Relaxed point defects in HgW7N28Si14 (P-6)

Each is one defect in a periodic cell, named by the atoms that it adds and removes. Nearby atoms may have rearranged, and its site needn't be the most stable one. Unless it was free, the lattice is the bulk crystal's, which may come from another functional.

W in place of one Si atom (Hg3N84Si41W22, charge +1, atomic moments summing to 0.9 μB), loosely relaxed in r2SCAN+rVV10:
150
Lattice="0 0 13.0496 11.4785 6.6271 0 0 13.2543 0" pbc="T T T"
W 2.195 1.884 0.021
W 4.371 3.776 0.006
W 1.636 4.725 0.008
W 6.557 5.671 0.005
W 3.824 6.617 0.006
W 1.087 7.562 0.002
W 8.744 7.566 0.016
W 6.009 8.51 0.007
W 3.275 9.455 0.005
W 10.924 9.457 0.027
W 0.539 10.398 0.003
W 8.194 10.403 0.01
W 5.46 11.35 0.004
W 2.73 12.293 0.007
W 10.381 12.301 0.002
W 7.65 13.244 0.001
W 4.917 14.189 0.004
W 9.833 15.139 0
W 7.101 16.083 0.002
W 9.286 17.977 0.009
W 11.469 19.869 0.025
N 0.566 1.569 1.322
N 2.731 3.468 1.27
N 4.921 5.356 1.258
N 2.182 6.3 1.26
N 9.827 6.303 1.279
N 7.102 7.249 1.263
N 4.368 8.195 1.26
N 1.633 9.134 1.256
N 9.284 9.14 1.279
N 6.549 10.091 1.259
N 3.82 11.033 1.262
N 11.475 11.045 1.26
N 1.09 11.971 1.258
N 8.743 11.984 1.258
N 6.014 12.927 1.255
N 3.282 13.865 1.269
N 10.925 13.882 1.254
N 8.194 14.823 1.255
N 5.462 15.766 1.26
N 10.377 16.715 1.26
N 7.644 17.656 1.258
Si 2.795 3.514 2.992
Si 4.934 5.369 2.991
Si 2.187 6.313 2.992
Si 9.771 6.265 3.008
Si 7.088 7.249 2.998
Si 4.368 8.194 2.994
Si 1.636 9.114 2.989
Si 9.22 9.158 3.008
Si 6.534 10.092 2.992
Si 3.827 11.019 2.996
Si 11.447 11.129 2.976
Si 1.091 11.88 2.974
Si 8.739 11.988 2.991
Si 6.036 12.918 2.988
Si 3.362 13.841 2.989
Si 10.917 13.906 2.987
Si 8.192 14.822 2.988
Si 5.468 15.765 2.993
Si 10.367 16.711 2.994
Si 7.628 17.644 2.992
W 0.575 1.569 3.261
N 1.146 3.355 3.546
N 5.996 4.084 3.491
N 3.305 5.074 3.491
N 0.538 6.041 3.491
N 8.148 5.959 3.496
N 5.46 6.939 3.488
N 2.732 7.875 3.485
N 7.602 8.834 3.498
N 4.909 9.767 3.493
N 2.194 10.67 3.493
N 9.835 10.725 3.492
N 7.112 11.658 3.483
N 4.416 12.583 3.497
N 1.766 13.384 3.534
N 9.286 13.564 3.478
N 6.555 14.503 3.48
N 3.818 15.446 3.495
N 11.47 15.467 3.488
N 8.732 16.396 3.489
N 10.921 18.292 3.491
N 10.172 7.841 3.633
Hg 0.621 1.574 6.427
Hg 3.823 6.632 6.541
Hg 7.651 13.244 6.534
N 1.088 3.141 9.583
N 6.009 4.093 9.573
N 3.275 5.035 9.584
N 0.543 5.982 9.575
N 8.199 5.987 9.579
N 5.465 6.933 9.584
N 2.728 7.879 9.581
N 10.386 7.88 9.584
N 7.652 8.826 9.58
N 4.915 9.772 9.575
N 2.18 10.722 9.576
N 9.836 10.718 9.575
N 7.101 11.665 9.58
N 4.367 12.614 9.574
N 1.633 13.563 9.582
N 9.288 13.558 9.578
N 6.553 14.507 9.577
N 3.82 15.453 9.573
N 11.474 15.453 9.571
N 8.741 16.4 9.57
N 10.928 18.296 9.575
Si 0.543 1.567 10.09
Si 2.731 3.459 10.071
Si 4.917 5.354 10.067
Si 2.182 6.3 10.066
Si 9.836 6.301 10.072
Si 7.105 7.249 10.07
Si 4.37 8.195 10.067
Si 1.634 9.142 10.063
Si 9.289 9.143 10.072
Si 6.555 10.087 10.067
Si 3.822 11.035 10.063
Si 11.473 11.035 10.069
Si 1.087 11.981 10.07
Si 8.741 11.981 10.064
Si 6.007 12.929 10.064
Si 3.277 13.876 10.068
Si 10.929 13.875 10.061
Si 8.195 14.823 10.061
Si 5.461 15.77 10.063
Si 10.38 16.715 10.06
Si 7.649 17.662 10.062
N 0.545 1.568 11.828
N 2.727 3.458 11.809
N 4.917 5.353 11.804
N 2.183 6.298 11.803
N 9.84 6.306 11.811
N 7.109 7.25 11.807
N 4.37 8.195 11.803
N 1.634 9.141 11.8
N 9.296 9.141 11.812
N 6.556 10.088 11.804
N 3.82 11.035 11.801
N 11.474 11.027 11.807
N 1.084 11.987 11.808
N 8.743 11.978 11.802
N 6.008 12.928 11.801
N 3.273 13.875 11.806
N 10.927 13.875 11.798
N 8.194 14.823 11.798
N 5.459 15.769 11.801
N 10.379 16.72 11.799
N 7.65 17.663 11.801

W in place of one Si atom (Hg3N84Si41W22, charge -1, atomic moments summing to 1.1 μB), loosely relaxed in r2SCAN+rVV10:
150
Lattice="0 0 13.0496 11.4785 6.6271 0 0 13.2543 0" pbc="T T T"
W 4.367 3.778 0.014
W 1.635 4.718 0.018
W 6.559 5.673 0.004
W 3.823 6.615 0.007
W 1.088 7.56 0.001
W 8.746 7.568 0.017
W 6.009 8.513 0.006
W 3.274 9.458 0.006
W 10.918 9.468 0.007
W 0.544 10.403 0.01
W 8.192 10.405 0.011
W 5.458 11.354 0.002
W 2.727 12.301 0.016
W 10.383 12.3 0.01
W 4.915 14.192 0.009
W 7.101 16.086 0
W 9.287 17.982 0.008
W 11.468 19.862 0.004
N 0.549 1.569 1.195
N 6.016 12.933 1.249
N 10.923 13.887 1.248
N 8.198 14.826 1.246
N 2.725 3.45 1.273
N 4.924 5.357 1.255
N 2.182 6.298 1.257
N 9.833 6.305 1.279
N 7.103 7.251 1.261
N 4.368 8.196 1.258
N 1.634 9.13 1.254
N 9.285 9.147 1.28
N 6.546 10.096 1.255
N 3.82 11.036 1.261
N 11.474 11.038 1.287
N 1.091 11.977 1.28
N 8.738 11.99 1.255
N 3.275 13.881 1.273
N 5.466 15.77 1.265
N 10.377 16.716 1.255
N 7.649 17.66 1.252
Si 2.698 3.387 3.047
Si 4.913 5.349 2.993
Si 2.19 6.273 2.999
Si 9.811 6.321 3.039
Si 7.095 7.252 3.003
Si 4.367 8.19 2.996
Si 1.642 9.103 2.989
Si 9.257 9.143 3.042
Si 6.534 10.094 2.992
Si 3.823 11.04 3.003
Si 1.098 11.902 3.037
Si 8.731 11.988 2.991
Si 6.015 12.929 2.986
Si 3.277 13.904 3.042
Si 10.921 13.908 2.982
Si 8.199 14.825 2.98
Si 5.482 15.774 3.01
Si 10.372 16.725 2.993
Si 7.642 17.662 2.988
W 0.689 1.565 3.076
Si 11.449 11.105 3.051
N 6.018 4.098 3.485
N 3.296 5.024 3.464
N 8.163 5.966 3.485
N 0.533 6.063 3.484
N 5.458 6.931 3.48
N 2.734 7.854 3.479
N 7.596 8.842 3.487
N 4.905 9.771 3.487
N 2.2 10.643 3.488
N 9.804 10.742 3.505
N 7.098 11.669 3.475
N 4.405 12.607 3.474
N 9.288 13.569 3.47
N 6.576 14.503 3.473
N 11.469 15.471 3.481
N 8.736 16.398 3.48
N 10.911 18.285 3.505
N 10.174 7.863 3.642
N 3.9 15.457 3.572
N 1.107 3.424 3.709
N 1.802 13.301 3.672
Hg 0.615 1.475 6.441
Hg 3.799 6.517 6.503
Hg 7.649 13.24 6.51
N 1.089 3.15 9.575
N 6.008 4.094 9.569
N 3.276 5.04 9.576
N 0.544 5.987 9.57
N 8.194 5.989 9.57
N 5.464 6.935 9.579
N 2.728 7.881 9.578
N 10.377 7.881 9.572
N 7.648 8.829 9.571
N 4.914 9.774 9.571
N 2.181 10.721 9.57
N 9.836 10.721 9.571
N 7.102 11.667 9.576
N 4.369 12.613 9.564
N 1.636 13.559 9.576
N 9.289 13.561 9.572
N 6.552 14.51 9.572
N 3.82 15.454 9.569
N 11.474 15.456 9.568
N 8.742 16.403 9.564
N 10.928 18.298 9.57
Si 0.541 1.57 10.066
Si 2.73 3.463 10.07
Si 4.916 5.356 10.071
Si 2.182 6.302 10.072
Si 9.833 6.304 10.069
Si 7.104 7.251 10.073
Si 4.369 8.197 10.071
Si 1.635 9.144 10.069
Si 9.287 9.145 10.071
Si 6.554 10.089 10.069
Si 3.821 11.037 10.068
Si 11.474 11.038 10.072
Si 1.089 11.983 10.072
Si 8.742 11.983 10.069
Si 6.007 12.93 10.066
Si 3.277 13.875 10.066
Si 10.929 13.877 10.066
Si 8.194 14.825 10.062
Si 5.459 15.772 10.07
Si 10.381 16.719 10.065
Si 7.648 17.665 10.065
N 0.536 1.568 11.792
N 2.733 3.468 11.799
N 4.917 5.354 11.802
N 2.182 6.296 11.802
N 9.833 6.303 11.802
N 7.107 7.253 11.803
N 4.369 8.196 11.801
N 1.635 9.143 11.799
N 9.285 9.146 11.804
N 6.554 10.09 11.8
N 3.817 11.039 11.8
N 11.474 11.039 11.805
N 1.089 11.979 11.804
N 8.745 11.98 11.8
N 6.006 12.932 11.795
N 3.283 13.87 11.797
N 10.928 13.875 11.795
N 8.195 14.827 11.791
N 5.458 15.772 11.801
N 10.384 16.723 11.797
N 7.65 17.666 11.796
W 2.196 1.886 13.035
W 7.649 13.247 13.046
W 9.834 15.142 13.045

W in place of one Si atom (Hg3N84Si41W22, charge -3, atomic moments summing to 0.8 μB), loosely relaxed in r2SCAN+rVV10:
150
Lattice="0 0 13.0496 11.4785 6.6271 0 0 13.2543 0" pbc="T T T"
W 2.18 1.897 0
W 1.626 4.724 0
W 1.097 7.566 0.006
W 8.205 10.411 0.004
W 10.411 12.277 0.02
N 0.529 1.567 1.242
N 2.746 3.483 1.246
N 0.025 4.39 1.23
N 4.945 5.369 1.226
N 9.828 6.287 1.225
N 7.112 7.25 1.23
N 4.385 8.21 1.24
N 1.641 9.158 1.248
N 6.555 10.097 1.246
N 3.823 11.049 1.248
N 1.085 11.989 1.242
N 6.004 12.943 1.243
N 3.273 13.891 1.248
N 8.196 14.827 1.242
N 5.466 15.78 1.238
N 10.379 16.719 1.234
N 7.653 17.66 1.225
N 2.192 6.309 1.26
N 9.297 9.15 1.258
N 8.752 11.983 1.265
N 10.941 13.875 1.267
Si 0.45 1.67 3.017
Si 2.655 3.572 3.025
Si 4.955 5.396 2.961
Si 2.174 6.317 3.022
Si 9.8 6.277 2.962
Si 7.112 7.267 2.966
Si 4.38 8.227 2.978
Si 1.636 9.161 2.991
Si 9.3 9.172 3.024
Si 6.562 10.109 2.988
Si 3.812 11.07 2.987
Si 1.073 12.021 2.982
Si 8.77 11.959 3.018
Si 5.989 12.951 2.979
Si 3.23 13.936 2.993
Si 10.967 13.85 3.023
Si 8.199 14.816 2.978
Si 5.434 15.789 2.977
Si 10.385 16.717 2.969
Si 7.642 17.651 2.959
N 3.808 2.244 3.468
N 6.016 4.103 3.457
N 3.375 5.137 3.469
N 8.164 5.964 3.452
N 5.487 6.971 3.457
N 10.28 7.805 3.47
N 2.761 7.936 3.461
N 7.619 8.825 3.464
N 4.913 9.81 3.474
N 2.173 10.753 3.474
N 7.071 11.699 3.459
N 4.343 12.655 3.471
N 1.599 13.593 3.457
N 9.29 13.572 3.472
N 6.547 14.527 3.466
N 11.472 15.487 3.468
N 8.74 16.401 3.46
N 10.912 18.292 3.456
N 0.614 6.148 3.628
N 9.678 10.697 3.626
W 0.38 3.981 3.852
N 0.857 3.445 5.414
Hg 0.312 0.847 6.483
Hg 3.244 6.387 6.455
Hg 8.172 12.643 6.473
N 6.012 4.097 9.542
N 8.199 5.99 9.541
N 5.467 6.94 9.549
N 8.748 16.4 9.545
N 1.095 3.148 9.553
N 3.279 5.043 9.566
N 0.551 5.994 9.554
N 2.734 7.887 9.565
N 10.381 7.887 9.569
N 0.003 8.827 9.557
N 7.653 8.835 9.551
N 4.922 9.781 9.554
N 2.188 10.723 9.554
N 9.837 10.726 9.554
N 7.109 11.672 9.572
N 4.375 12.62 9.556
N 1.645 13.563 9.571
N 9.299 13.564 9.573
N 6.562 14.511 9.553
N 3.827 15.457 9.552
N 10.933 18.294 9.553
Si 0.004 4.412 10.048
Si 9.84 6.307 10.048
Si 7.109 7.256 10.048
Si 7.653 17.666 10.042
Si 0.547 1.575 10.058
Si 2.73 3.464 10.061
Si 4.919 5.361 10.051
Si 2.187 6.306 10.067
Si 4.374 8.202 10.056
Si 1.641 9.146 10.063
Si 9.294 9.151 10.067
Si 6.562 10.094 10.063
Si 3.827 11.042 10.058
Si 1.094 11.988 10.054
Si 8.753 11.985 10.076
Si 6.015 12.934 10.062
Si 3.28 13.882 10.062
Si 10.939 13.876 10.075
Si 8.202 14.824 10.059
Si 5.464 15.774 10.051
Si 10.388 16.717 10.053
N 0.548 1.576 11.784
N 2.733 3.466 11.784
N 0.004 4.414 11.771
N 4.924 5.366 11.775
N 2.187 6.312 11.792
N 9.837 6.303 11.773
N 7.111 7.26 11.772
N 4.376 8.207 11.782
N 1.641 9.147 11.788
N 9.29 9.156 11.79
N 6.561 10.098 11.787
N 3.826 11.045 11.785
N 1.094 11.985 11.781
N 8.757 11.984 11.8
N 6.013 12.936 11.787
N 3.279 13.886 11.788
N 10.941 13.87 11.799
N 8.202 14.82 11.783
N 5.464 15.773 11.776
N 10.388 16.709 11.777
N 7.654 17.66 11.766
W 4.373 3.788 13.034
W 6.567 5.676 13.021
W 3.829 6.626 13.04
W 8.75 7.572 13.034
W 6.018 8.52 13.036
W 3.28 9.466 13.042
W 10.943 9.48 13.047
W 0.546 10.408 13.038
W 5.466 11.36 13.042
W 2.729 12.309 13.042
W 7.657 13.245 13.047
W 4.915 14.201 13.04
W 9.842 15.131 13.044
W 7.104 16.085 13.029
W 9.292 17.975 13.021
W 11.476 19.878 13.033

W in place of one N atom (Hg3N83Si42W22, charge +1), loosely relaxed in r2SCAN+rVV10:
150
Lattice="0 0 13.0496 11.4785 6.6271 0 0 13.2543 0" pbc="T T T"
W 2.181 1.907 0.001
W 4.366 3.799 0.007
W 1.648 4.728 0.025
N 0.53 1.589 1.231
N 7.671 4.438 1.219
N 4.916 5.39 1.238
N 9.84 6.323 1.228
N 7.102 7.272 1.238
N 4.366 8.222 1.245
N 1.629 9.16 1.238
N 9.283 9.164 1.24
N 6.548 10.113 1.245
N 1.075 11.981 1.214
N 8.738 12.004 1.246
N 5.995 12.961 1.24
N 3.268 13.893 1.229
N 10.926 13.89 1.246
N 5.465 15.793 1.236
N 10.378 16.731 1.231
N 2.766 3.436 1.329
N 2.185 6.321 1.254
N 11.472 11.05 1.252
N 3.815 11.072 1.26
N 8.177 14.843 1.263
Si 7.691 4.472 2.948
Si 1.035 11.959 2.942
Si 3.159 13.867 2.934
Si 5.502 15.89 2.946
Si 0.507 1.591 2.962
Si 0.001 4.42 2.988
Si 4.921 5.412 2.971
Si 2.187 6.309 2.99
Si 9.836 6.334 2.965
Si 7.101 7.286 2.975
Si 4.36 8.226 2.982
Si 1.626 9.148 2.976
Si 9.274 9.174 2.978
Si 6.542 10.119 2.981
Si 3.797 11.051 3.004
Si 8.736 12.006 2.983
Si 5.997 12.956 2.952
Si 10.929 13.885 2.984
Si 8.197 14.849 3.008
Si 10.369 16.72 2.968
Si 2.809 3.392 3.155
N 6.075 4.21 3.419
N 1.522 13.523 3.41
N 1.072 3.148 3.497
N 3.296 5.072 3.501
N 0.545 5.998 3.48
N 8.21 6.038 3.463
N 5.463 6.982 3.474
N 2.724 7.899 3.474
N 10.359 7.91 3.469
N 7.637 8.864 3.471
N 4.903 9.804 3.482
N 2.155 10.733 3.47
N 9.827 10.746 3.475
N 7.086 11.701 3.47
N 4.357 12.644 3.507
N 9.286 13.58 3.483
N 6.542 14.526 3.518
N 11.466 15.466 3.468
N 8.734 16.43 3.471
N 10.893 18.294 3.458
W 4.332 14.858 4.653
Hg 2.112 1.66 6.313
Hg 4.803 3.704 6.393
Hg 5.11 13.429 6.879
N 6.002 4.113 9.538
N 8.192 6.008 9.542
N 10.383 7.903 9.545
N 4.915 9.793 9.55
N 2.184 10.737 9.544
N 4.376 12.637 9.539
N 1.637 13.583 9.537
N 11.475 15.47 9.549
N 8.738 16.419 9.542
N 10.926 18.312 9.54
N 3.821 2.22 9.552
N 1.094 3.166 9.551
N 3.276 5.055 9.554
N 0.544 6.004 9.559
N 5.46 6.951 9.551
N 2.729 7.893 9.556
N 7.648 8.85 9.551
N 9.839 10.743 9.559
N 7.099 11.691 9.553
N 9.288 13.581 9.554
N 6.549 14.525 9.552
Si 7.651 4.431 10.038
Si 9.834 6.323 10.035
Si 7.102 7.271 10.044
Si 4.367 8.213 10.049
Si 1.635 9.155 10.044
Si 9.288 9.165 10.047
Si 3.819 11.043 10.05
Si 1.086 11.996 10.036
Si 10.929 13.894 10.05
Si 8.201 14.844 10.048
Si 10.381 16.733 10.036
Si 0.538 1.59 10.054
Si 2.726 3.485 10.069
Si 4.913 5.38 10.059
Si 2.18 6.32 10.059
Si 6.555 10.107 10.051
Si 11.476 11.058 10.059
Si 8.746 12.004 10.052
Si 6.019 12.947 10.078
Si 3.268 13.9 10.062
Si 5.461 15.793 10.062
N 0.546 1.594 11.781
N 2.732 3.479 11.803
N 0.01 4.427 11.795
N 7.646 4.429 11.77
N 4.91 5.374 11.788
N 2.183 6.305 11.795
N 9.834 6.326 11.768
N 7.099 7.273 11.778
N 4.366 8.218 11.784
N 1.638 9.153 11.779
N 9.286 9.167 11.781
N 6.549 10.116 11.784
N 3.822 11.06 11.781
N 1.089 11.998 11.767
N 8.739 12.005 11.787
N 6.003 12.952 11.794
N 3.273 13.897 11.783
N 10.927 13.89 11.786
N 8.189 14.84 11.783
N 5.459 15.795 11.786
N 10.377 16.724 11.771
W 6.557 5.695 13.031
W 3.819 6.64 13.041
W 11.472 6.636 13.022
W 1.089 7.576 13.041
W 8.741 7.587 13.03
W 6.006 8.534 13.037
W 3.273 9.479 13.041
W 10.925 9.479 13.037
W 0.538 10.414 13.02
W 8.19 10.427 13.039
W 5.456 11.373 13.044
W 2.721 12.312 13.029
W 10.383 12.315 13.043
W 7.646 13.266 13.044
W 4.911 14.216 13.036
W 9.83 15.151 13.041
W 7.106 16.109 13.033
W 9.294 17.999 13.019

W in place of one N atom (Hg3N83Si42W22, charge -1, atomic moments summing to 1.6 μB), loosely relaxed in r2SCAN+rVV10:
150
Lattice="0 0 13.0496 11.4785 6.6271 0 0 13.2543 0" pbc="T T T"
W 2.19 1.897 0.045
W 4.373 3.782 0.049
W 1.643 4.73 0.019
W 2.736 12.315 0.017
W 4.917 14.21 0.047
W 7.106 16.097 0.015
N 2.178 6.328 1.241
N 9.845 6.313 1.241
N 7.11 7.261 1.248
N 4.37 8.204 1.243
N 1.636 9.151 1.23
N 9.288 9.157 1.248
N 6.557 10.097 1.248
N 3.822 11.027 1.242
N 11.457 11.065 1.236
N 1.082 11.973 1.232
N 8.743 12 1.241
N 10.935 13.892 1.229
N 8.227 14.835 1.232
N 10.393 16.723 1.227
N 7.68 17.683 1.238
N 0.529 1.578 1.254
N 2.735 3.466 1.321
N 4.925 5.38 1.256
N 6.019 12.928 1.253
N 3.279 13.896 1.319
N 5.474 15.781 1.322
Si 0.533 1.583 2.998
Si 7.684 4.441 2.972
Si 4.924 5.367 2.997
Si 2.186 6.33 2.975
Si 9.847 6.32 2.98
Si 7.108 7.259 2.988
Si 4.373 8.198 2.982
Si 1.639 9.157 2.967
Si 9.284 9.157 2.987
Si 6.554 10.095 2.987
Si 3.827 11.026 2.976
Si 11.44 11.061 2.969
Si 1.066 11.973 2.964
Si 8.73 11.999 2.98
Si 6.011 12.934 2.994
Si 10.944 13.884 2.965
Si 8.236 14.819 2.965
Si 10.383 16.719 2.964
Si 2.722 3.446 3.132
Si 3.262 13.913 3.125
Si 5.498 15.779 3.14
N 0.983 3.181 3.456
N 6.087 4.187 3.461
N 3.276 5.125 3.468
N 0.545 6.003 3.463
N 8.222 6.016 3.474
N 5.472 6.956 3.479
N 2.726 7.909 3.466
N 10.364 7.894 3.48
N 0.002 8.836 3.457
N 7.647 8.837 3.478
N 4.917 9.764 3.473
N 2.177 10.724 3.461
N 9.807 10.743 3.473
N 7.106 11.662 3.477
N 4.39 12.552 3.464
N 1.547 13.517 3.452
N 9.324 13.561 3.465
N 6.663 14.457 3.454
N 8.759 16.407 3.459
N 10.911 18.284 3.464
W 3.892 15.482 4.784
Hg 3.051 13.456 6.583
Hg 2.427 3.7 6.667
Hg 5.874 15.677 6.712
N 0.55 5.995 9.548
N 0.002 8.839 9.536
N 2.19 10.734 9.548
N 9.288 13.575 9.548
N 8.743 16.413 9.547
N 10.938 18.31 9.547
N 3.826 2.211 9.609
N 1.101 3.16 9.579
N 6.012 4.099 9.581
N 3.281 5.043 9.58
N 8.201 5.996 9.556
N 5.467 6.937 9.562
N 2.734 7.885 9.55
N 10.393 7.896 9.559
N 7.653 8.838 9.556
N 4.917 9.785 9.558
N 9.841 10.735 9.556
N 7.099 11.682 9.56
N 4.37 12.631 9.582
N 1.647 13.578 9.578
N 6.555 14.522 9.583
Si 1.641 9.152 10.041
Si 10.933 13.888 10.04
Si 10.388 16.729 10.039
Si 0.549 1.582 10.079
Si 2.736 3.472 10.11
Si 0 4.423 10.066
Si 7.656 4.42 10.066
Si 4.921 5.364 10.081
Si 2.187 6.312 10.064
Si 9.843 6.316 10.052
Si 7.108 7.259 10.058
Si 4.373 8.203 10.055
Si 9.293 9.156 10.057
Si 6.558 10.1 10.058
Si 3.826 11.046 10.066
Si 1.097 11.994 10.061
Si 8.743 11.997 10.053
Si 6.01 12.94 10.081
Si 3.282 13.89 10.107
Si 8.201 14.837 10.064
Si 5.464 15.782 10.108
N 0.558 1.586 11.804
N 2.739 3.467 11.834
N 0.007 4.42 11.792
N 7.652 4.416 11.792
N 4.918 5.353 11.807
N 2.188 6.301 11.79
N 9.844 6.319 11.78
N 7.107 7.258 11.787
N 4.375 8.201 11.783
N 1.644 9.151 11.769
N 9.292 9.156 11.785
N 6.557 10.1 11.786
N 3.823 11.053 11.793
N 1.104 12 11.786
N 8.739 11.996 11.78
N 6.003 12.949 11.806
N 3.283 13.896 11.832
N 10.934 13.886 11.767
N 8.193 14.839 11.788
N 5.461 15.78 11.833
N 10.388 16.729 11.766
W 0.003 0.003 13.041
W 6.563 5.681 13.048
W 3.826 6.625 13.045
W 1.094 7.574 13.026
W 8.748 7.577 13.041
W 6.013 8.519 13.042
W 3.278 9.465 13.033
W 10.93 9.472 13.046
W 0.55 10.413 13.022
W 8.196 10.418 13.041
W 5.464 11.361 13.047
W 10.381 12.314 13.029
W 7.65 13.259 13.042
W 9.844 15.151 13.022
W 9.301 17.991 13.03

W in place of one N atom (Hg3N83Si42W22, charge -3), relaxed in r2SCAN+rVV10:
150
Lattice="0 0 13.0496 11.4785 6.6271 0 0 13.2543 0" pbc="T T T"
W 1.644 4.726 0.023
W 2.739 12.314 0.022
W 7.098 16.095 0.023
W 2.198 1.895 0.065
W 4.37 3.776 0.065
W 4.911 14.209 0.065
N 2.17 6.337 1.227
N 9.849 6.312 1.237
N 7.113 7.259 1.247
N 4.369 8.196 1.238
N 1.633 9.147 1.219
N 9.289 9.156 1.247
N 6.557 10.093 1.247
N 3.82 11.009 1.233
N 11.451 11.069 1.233
N 1.08 11.964 1.227
N 8.741 12 1.238
N 10.932 13.894 1.219
N 8.23 14.834 1.228
N 10.394 16.721 1.219
N 7.688 17.684 1.234
N 0.528 1.577 1.256
N 2.732 3.473 1.344
N 4.929 5.381 1.256
N 6.022 12.922 1.257
N 3.28 13.883 1.344
N 5.469 15.78 1.344
Si 0.557 1.59 3.009
Si 7.684 4.443 2.97
Si 4.925 5.351 3.008
Si 2.183 6.341 2.961
Si 9.858 6.325 2.978
Si 7.112 7.254 2.989
Si 4.375 8.181 2.979
Si 1.636 9.159 2.955
Si 9.293 9.158 2.989
Si 6.553 10.095 2.989
Si 3.831 11.004 2.97
Si 11.44 11.061 2.97
Si 1.069 11.973 2.961
Si 8.724 12.001 2.979
Si 5.997 12.942 3.009
Si 10.94 13.885 2.955
Si 8.226 14.82 2.961
Si 10.38 16.718 2.955
Si 2.748 3.448 3.249
Si 3.293 13.91 3.249
Si 5.437 15.776 3.25
N 3.278 5.182 3.447
N 0.54 6.013 3.449
N 0 8.836 3.446
N 2.174 10.714 3.448
N 1.526 13.501 3.448
N 6.675 14.452 3.448
N 8.764 16.406 3.449
N 0.96 3.19 3.456
N 6.108 4.201 3.458
N 8.235 6.019 3.469
N 5.481 6.955 3.478
N 2.72 7.922 3.457
N 10.368 7.896 3.479
N 7.653 8.836 3.476
N 4.922 9.74 3.469
N 9.8 10.749 3.47
N 7.109 11.658 3.478
N 4.409 12.49 3.457
N 9.326 13.564 3.457
N 10.91 18.276 3.457
W 3.825 2.21 4.816
Hg 1.948 1.212 6.55
Hg 3.88 4.327 6.559
Hg 5.613 14.344 6.566
N 0.547 5.995 9.545
N 2.734 7.881 9.543
N 0 8.836 9.527
N 2.188 10.73 9.545
N 9.285 13.573 9.543
N 8.744 16.41 9.545
N 10.939 18.308 9.543
N 3.826 2.209 9.62
N 1.101 3.159 9.588
N 6.012 4.094 9.588
N 3.279 5.041 9.597
N 8.202 5.994 9.554
N 5.467 6.932 9.56
N 10.394 7.895 9.559
N 7.652 8.836 9.551
N 4.916 9.781 9.553
N 9.839 10.734 9.553
N 7.096 11.68 9.559
N 4.366 12.627 9.589
N 1.647 13.573 9.597
N 6.553 14.521 9.597
Si 1.641 9.149 10.037
Si 10.93 13.885 10.037
Si 10.387 16.728 10.037
Si 0.553 1.583 10.085
Si 2.734 3.467 10.116
Si 0.003 4.419 10.066
Si 4.921 5.356 10.086
Si 2.185 6.306 10.065
Si 9.844 6.315 10.054
Si 7.107 7.255 10.059
Si 4.373 8.198 10.054
Si 9.294 9.155 10.058
Si 6.556 10.099 10.059
Si 3.824 11.047 10.066
Si 1.099 11.993 10.065
Si 8.74 11.995 10.054
Si 6.005 12.941 10.086
Si 3.283 13.888 10.115
Si 8.196 14.836 10.066
Si 5.462 15.78 10.116
Si 7.652 17.67 10.066
N 0.561 1.586 11.809
N 2.739 3.463 11.842
N 0.004 4.419 11.789
N 4.92 5.349 11.809
N 2.185 6.299 11.785
N 9.846 6.319 11.776
N 7.109 7.257 11.783
N 4.377 8.195 11.776
N 1.643 9.148 11.759
N 9.292 9.155 11.783
N 6.557 10.097 11.783
N 3.823 11.048 11.789
N 1.105 11.996 11.785
N 8.736 11.993 11.776
N 6 12.947 11.809
N 3.284 13.895 11.842
N 10.928 13.885 11.759
N 8.189 14.839 11.786
N 5.457 15.778 11.842
N 10.388 16.729 11.759
N 7.652 17.669 11.789
W 6.564 5.678 13.046
W 3.825 6.619 13.041
W 1.089 7.572 13.015
W 8.75 7.576 13.04
W 6.013 8.516 13.04
W 3.278 9.458 13.024
W 10.932 9.472 13.046
W 0.55 10.41 13.015
W 8.195 10.416 13.04
W 5.462 11.358 13.047
W 10.379 12.313 13.024
W 0.008 13.257 13.04
W 7.647 13.258 13.041
W 9.84 15.152 13.015
W 9.302 17.99 13.024
